Relaxed structures from a DFT study of these cases:
- Mo (Im-3m)
- pseudomorphic Mo on Ir(110)

They can include metastable forms and reference structures, such as a clean host or a free molecule. Learned potentials proposed many of the starting structures, and made any amorphous part.

Whole layers (Ir11Mo), relaxed in r2SCAN+rVV10 with the first 3 atoms held:
12
Lattice="2.7111 0 0 0 3.834 0 0 0 35.6" pbc="T T F"
Ir 0 0 2
Ir 1.355 1.917 3.355
Ir 0 0 4.711
Ir 1.355 1.917 6.074
Ir 0 0 7.398
Ir 1.355 1.917 8.753
Ir 0 0 10.12
Ir 1.355 1.917 11.472
Ir 0 0 12.839
Ir 1.355 1.917 14.209
Ir 0 0 15.65
Mo 1.355 1.917 16.804

Whole layers (Ir11Mo), relaxed in PBEsol with the first 3 atoms held:
12
Lattice="2.7085 0 0 0 3.8304 0 0 0 35.5665" pbc="T T F"
Ir 0 0 1.998
Ir 1.354 1.915 3.352
Ir 0 0 4.707
Ir 1.354 1.915 6.063
Ir 0 0 7.389
Ir 1.354 1.915 8.743
Ir 0 0 10.106
Ir 1.354 1.915 11.458
Ir 0 0 12.822
Ir 1.354 1.915 14.189
Ir 0 0 15.627
Mo 1.354 1.915 16.778

Whole layers (Ir11Mo), relaxed in rev-vdW-DF2 with the first 3 atoms held:
12
Lattice="2.7288 0 0 0 3.8591 0 0 0 35.8332" pbc="T T F"
Ir 0 0 2.013
Ir 1.364 1.93 3.377
Ir 0 0 4.742
Ir 1.364 1.93 6.111
Ir 0 0 7.446
Ir 1.364 1.93 8.809
Ir 0 0 10.183
Ir 1.364 1.93 11.546
Ir 0 0 12.92
Ir 1.364 1.93 14.298
Ir 0 0 15.753
Mo 1.364 1.93 16.905

Whole layers (Ir11Mo), relaxed in RPBE with the first 3 atoms held:
12
Lattice="2.7481 0 0 0 3.8864 0 0 0 36.0866" pbc="T T F"
Ir 0 0 2.027
Ir 1.374 1.943 3.401
Ir 0 0 4.775
Ir 1.374 1.943 6.156
Ir 2.747 0 7.497
Ir 1.372 1.943 8.87
Ir 2.745 0 10.255
Ir 1.371 1.943 11.625
Ir 2.744 0 13.008
Ir 1.37 1.943 14.4
Ir 2.745 0 15.872
Mo 1.371 1.943 17.017

Whole layers (Ir11Mo2), relaxed in r2SCAN+rVV10 with the first 3 atoms held:
13
Lattice="2.7111 0 0 0 3.834 0 0 0 35.6" pbc="T T F"
Ir 0 0 2
Ir 1.355 1.917 3.355
Ir 0 0 4.711
Ir 1.356 1.918 6.075
Ir 0.002 0.002 7.392
Ir 1.355 1.92 8.764
Ir 2.709 0.003 10.117
Ir 1.358 1.921 11.455
Ir 2.71 0.004 12.851
Ir 1.351 1.921 14.196
Ir 0.027 0.004 15.6
Mo 1.31 1.921 16.922
Mo 0.259 0.004 18.358

Whole layers (Ir11Mo2), relaxed in PBEsol with the first 3 atoms held:
13
Lattice="2.7085 0 0 0 3.8304 0 0 0 35.5665" pbc="T T F"
Ir 0 0 1.998
Ir 1.354 1.915 3.352
Ir 0 0 4.707
Ir 1.354 1.915 6.064
Ir 0 3.83 7.385
Ir 1.352 1.914 8.751
Ir 2.705 3.829 10.103
Ir 1.353 1.913 11.443
Ir 2.705 3.827 12.834
Ir 1.346 1.911 14.178
Ir 0.016 3.827 15.595
Mo 1.317 1.911 16.885
Mo 0.18 3.827 18.307

Whole layers (Ir11Mo2), relaxed in rev-vdW-DF2 with the first 3 atoms held:
13
Lattice="2.7288 0 0 0 3.8591 0 0 0 35.8332" pbc="T T F"
Ir 0 0 2.013
Ir 1.364 1.93 3.377
Ir 0 0 4.742
Ir 1.364 1.93 6.112
Ir 0.001 0 7.44
Ir 1.363 1.93 8.818
Ir 2.726 0 10.18
Ir 1.365 1.93 11.529
Ir 2.726 0 12.932
Ir 1.357 1.929 14.285
Ir 0.022 0 15.711
Mo 1.32 1.929 17.016
Mo 0.228 0 18.444

Whole layers (Ir11Mo2), relaxed in RPBE with the first 3 atoms held:
13
Lattice="2.7481 0 0 0 3.8864 0 0 0 36.0866" pbc="T T F"
Ir 0 0 2.027
Ir 1.374 1.943 3.401
Ir 0 0 4.775
Ir 1.374 1.943 6.157
Ir 0.001 0 7.491
Ir 1.373 1.944 8.881
Ir 2.746 0.001 10.251
Ir 1.375 1.944 11.609
Ir 2.746 0.001 13.024
Ir 1.367 1.944 14.387
Ir 0.025 0.001 15.823
Mo 1.327 1.944 17.139
Mo 0.234 0.001 18.572

Whole layers (Ir11Mo2), relaxed in r2SCAN+rVV10 with the first 3 atoms held:
13
Lattice="2.7111 0 0 0 3.834 0 0 0 35.6" pbc="T T F"
Ir 0 0 2
Ir 1.355 1.917 3.355
Ir 0 0 4.711
Ir 1.355 1.917 6.075
Ir 2.71 0 7.393
Ir 1.354 1.917 8.76
Ir 2.708 0 10.117
Ir 1.35 1.917 11.453
Ir 2.704 0 12.849
Ir 1.348 1.917 14.197
Ir 2.704 0 15.623
Mo 1.348 1.917 16.9
Mo 2.703 0 18.363

Whole layers (Ir11Mo2, net moment 0.9 μB), relaxed in r2SCAN+rVV10 with the first 3 atoms held:
13
Lattice="2.7111 0 0 0 3.834 0 0 0 35.6" pbc="T T F"
Ir 0 0 2
Ir 1.355 1.917 3.355
Ir 0 0 4.711
Ir 1.355 1.917 6.076
Ir 0 0 7.391
Ir 1.355 1.917 8.761
Ir 0 0 10.12
Ir 1.355 1.917 11.449
Ir 0 0 12.85
Ir 1.355 1.917 14.174
Ir 0 0 15.611
Mo 1.355 1.917 16.858
Mo 1.355 0 18.397

Whole layers (Ir11Mo2, net moment 0.9 μB), relaxed in r2SCAN+rVV10 with the first 3 atoms held:
13
Lattice="2.7111 0 0 0 3.834 0 0 0 35.6" pbc="T T F"
Ir 0 0 2
Ir 1.355 1.917 3.355
Ir 0 0 4.711
Ir 1.355 1.917 6.077
Ir 0 0 7.39
Ir 1.355 1.917 8.768
Ir 0 0 10.113
Ir 1.355 1.917 11.467
Ir 0 0 12.829
Ir 1.355 1.917 14.236
Ir 0 0 15.479
Mo 0 1.917 17.04
Mo 1.355 0 18.3

Whole layers (Ir11Mo2), relaxed in r2SCAN+rVV10 with the first 3 atoms held:
13
Lattice="2.7111 0 0 0 3.834 0 0 0 35.6" pbc="T T F"
Ir 0 0 2
Ir 1.355 1.917 3.355
Ir 0 0 4.711
Ir 1.355 1.917 6.075
Ir 0 0 7.387
Ir 1.355 1.917 8.773
Ir 0 0 10.106
Ir 1.355 1.917 11.468
Ir 0 0 12.84
Ir 1.355 1.917 14.21
Ir 0 0 15.491
Mo 0 1.917 17.079
Mo 0 0 18.581

Whole layers (Ir11Mo3), relaxed in PBEsol with the first 3 atoms held:
14
Lattice="2.7085 0 0 0 3.8304 0 0 0 35.5665" pbc="T T F"
Ir 0 0 1.998
Ir 1.354 1.915 3.352
Ir 0 0 4.707
Ir 1.354 1.915 6.065
Ir 2.707 0 7.387
Ir 1.352 1.915 8.75
Ir 2.706 0 10.106
Ir 1.352 1.915 11.445
Ir 2.704 0 12.831
Ir 1.349 1.915 14.177
Ir 2.701 0 15.611
Mo 1.335 1.915 16.863
Mo 0.069 0 18.416
Mo 1.855 1.915 19.722

Whole layers (Ir11Mo3), relaxed in rev-vdW-DF2 with the first 3 atoms held:
14
Lattice="2.7288 0 0 0 3.8591 0 0 0 35.8332" pbc="T T F"
Ir 0 0 2.013
Ir 1.364 1.93 3.377
Ir 0 0 4.742
Ir 1.363 1.93 6.112
Ir 2.727 0 7.442
Ir 1.362 1.93 8.815
Ir 2.726 0 10.181
Ir 1.362 1.93 11.529
Ir 2.723 0 12.926
Ir 1.358 1.93 14.283
Ir 2.719 0 15.735
Mo 1.344 1.93 16.982
Mo 0.064 0 18.551
Mo 1.874 1.93 19.864

Whole layers (Ir11Mo3), relaxed in RPBE with the first 3 atoms held:
14
Lattice="2.7481 0 0 0 3.8864 0 0 0 36.0866" pbc="T T F"
Ir 0 0 2.027
Ir 1.374 1.943 3.401
Ir 0 0 4.775
Ir 1.374 1.943 6.157
Ir 0 0 7.493
Ir 1.375 1.943 8.877
Ir 0.001 0 10.254
Ir 1.377 1.943 11.61
Ir 0.001 0 13.019
Ir 1.375 1.943 14.386
Ir 2.746 0 15.853
Mo 1.364 1.943 17.101
Mo 0.052 0 18.695
Mo 1.871 1.943 20.019

Whole layers (Ir11Mo3), relaxed in r2SCAN+rVV10 with the first 3 atoms held:
14
Lattice="2.7111 0 0 0 3.834 0 0 0 35.6" pbc="T T F"
Ir 0 0 2
Ir 1.355 1.917 3.355
Ir 0 0 4.711
Ir 1.354 1.917 6.075
Ir 2.709 0 7.394
Ir 1.353 1.917 8.759
Ir 2.708 0 10.118
Ir 1.351 1.917 11.455
Ir 2.708 0 12.846
Ir 1.352 1.917 14.192
Ir 2.711 0 15.633
Mo 1.361 1.917 16.88
Mo 2.637 0 18.459
Mo 0.841 1.917 19.789

Whole layers (Ir11Mo3), relaxed in r2SCAN+rVV10 with the first 3 atoms held:
14
Lattice="2.7111 0 0 0 3.834 0 0 0 35.6" pbc="T T F"
Ir 0 0 2
Ir 1.355 1.917 3.355
Ir 0 0 4.711
Ir 1.355 1.917 6.076
Ir 0 0 7.394
Ir 1.355 1.917 8.762
Ir 0 0 10.122
Ir 1.355 1.917 11.453
Ir 0 0 12.85
Ir 1.355 1.917 14.18
Ir 0 0 15.637
Mo 1.355 1.917 16.85
Mo 1.355 0 18.463
Mo 1.355 1.917 19.958

Whole layers (Ir11Mo3), relaxed in r2SCAN+rVV10 with the first 3 atoms held:
14
Lattice="2.7111 0 0 0 3.834 0 0 0 35.6" pbc="T T F"
Ir 0 0 2
Ir 1.355 1.917 3.355
Ir 0 0 4.711
Ir 1.355 1.917 6.075
Ir 2.711 0 7.394
Ir 1.355 1.917 8.759
Ir 2.711 0 10.118
Ir 1.356 1.917 11.456
Ir 2.708 0 12.847
Ir 1.353 1.917 14.193
Ir 2.705 0 15.634
Mo 1.343 1.917 16.881
Mo 0.068 0 18.46
Mo 1.864 1.917 19.79

Whole layers (Ir11Mo3), relaxed in r2SCAN+rVV10 with the first 3 atoms held:
14
Lattice="2.7111 0 0 0 3.834 0 0 0 35.6" pbc="T T F"
Ir 0 0 2
Ir 1.355 1.917 3.355
Ir 0 0 4.711
Ir 1.355 1.917 6.076
Ir 0 0 7.389
Ir 1.355 1.917 8.771
Ir 0 0 10.111
Ir 1.355 1.917 11.469
Ir 0 0 12.839
Ir 1.355 1.917 14.212
Ir 0 0 15.483
Mo 0 1.917 17.059
Mo 1.355 0 18.197
Mo 1.355 1.917 19.696

Whole layers (Ir11Mo3, net moment 0.1 μB), relaxed in r2SCAN+rVV10 with the first 3 atoms held:
14
Lattice="2.7111 0 0 0 3.834 0 0 0 35.6" pbc="T T F"
Ir 0 0 2
Ir 1.355 1.917 3.355
Ir 0 0 4.711
Ir 1.355 1.917 6.075
Ir 0 0 7.392
Ir 1.355 1.917 8.772
Ir 0 0 10.106
Ir 1.355 1.917 11.471
Ir 0 0 12.834
Ir 1.355 1.917 14.2
Ir 0 0 15.524
Mo 0 1.917 17.072
Mo 0 0 18.658
Mo 1.355 1.917 19.851

Whole layers (Ir11Mo3), relaxed in r2SCAN+rVV10 with the first 3 atoms held:
14
Lattice="2.7111 0 0 0 3.834 0 0 0 35.6" pbc="T T F"
Ir 0 0 2
Ir 1.355 1.917 3.355
Ir 0 0 4.711
Ir 1.355 1.917 6.074
Ir 0 0 7.393
Ir 1.355 1.917 8.773
Ir 0 0 10.109
Ir 1.355 1.917 11.474
Ir 0 0 12.827
Ir 1.355 1.917 14.2
Ir 0 0 15.51
Mo 0 1.917 17.09
Mo 0 0 18.67
Mo 0 1.917 20.181

Whole layers (Ir11Mo), relaxed in r2SCAN+rVV10 with the first 3 atoms held:
12
Lattice="2.7111 0 0 0 3.834 0 0 0 35.6" pbc="T T F"
Ir 0 0 2
Ir 1.355 1.917 3.355
Ir 0 0 4.711
Ir 1.355 1.917 6.069
Ir 0 0 7.396
Ir 1.355 1.917 8.759
Ir 0 0 10.112
Ir 1.355 1.917 11.5
Ir 0 0 12.848
Ir 1.355 1.917 14.204
Mo 0 0 15.584
Ir 1.355 1.917 16.832

Whole layers (Ir11Mo), relaxed in PBEsol with the first 3 atoms held:
12
Lattice="2.7085 0 0 0 3.8304 0 0 0 35.5665" pbc="T T F"
Ir 0 0 1.998
Ir 1.354 1.915 3.352
Ir 0 0 4.707
Ir 1.354 1.915 6.059
Ir 0 0 7.386
Ir 1.354 1.915 8.749
Ir 0 0 10.099
Ir 1.354 1.915 11.483
Ir 0 0 12.83
Ir 1.354 1.915 14.184
Mo 0 0 15.561
Ir 1.354 1.915 16.801

Whole layers (Ir11Mo), relaxed in rev-vdW-DF2 with the first 3 atoms held:
12
Lattice="2.7288 0 0 0 3.8591 0 0 0 35.8332" pbc="T T F"
Ir 0 0 2.013
Ir 1.364 1.93 3.377
Ir 0 0 4.742
Ir 1.364 1.93 6.107
Ir 0 0 7.442
Ir 1.364 1.93 8.816
Ir 0 0 10.175
Ir 1.364 1.93 11.571
Ir 0 0 12.928
Ir 1.364 1.93 14.293
Mo 0 0 15.67
Ir 1.364 1.93 16.93

Whole layers (Ir11Mo), relaxed in RPBE with the first 3 atoms held:
12
Lattice="2.7481 0 0 0 3.8864 0 0 0 36.0866" pbc="T T F"
Ir 0 0 2.027
Ir 1.374 1.943 3.401
Ir 0 0 4.775
Ir 1.374 1.943 6.151
Ir 0 0 7.494
Ir 1.374 1.943 8.878
Ir 0 0 10.247
Ir 1.374 1.943 11.654
Ir 0 0 13.019
Ir 1.374 1.943 14.396
Mo 0 0 15.782
Ir 1.374 1.943 17.049
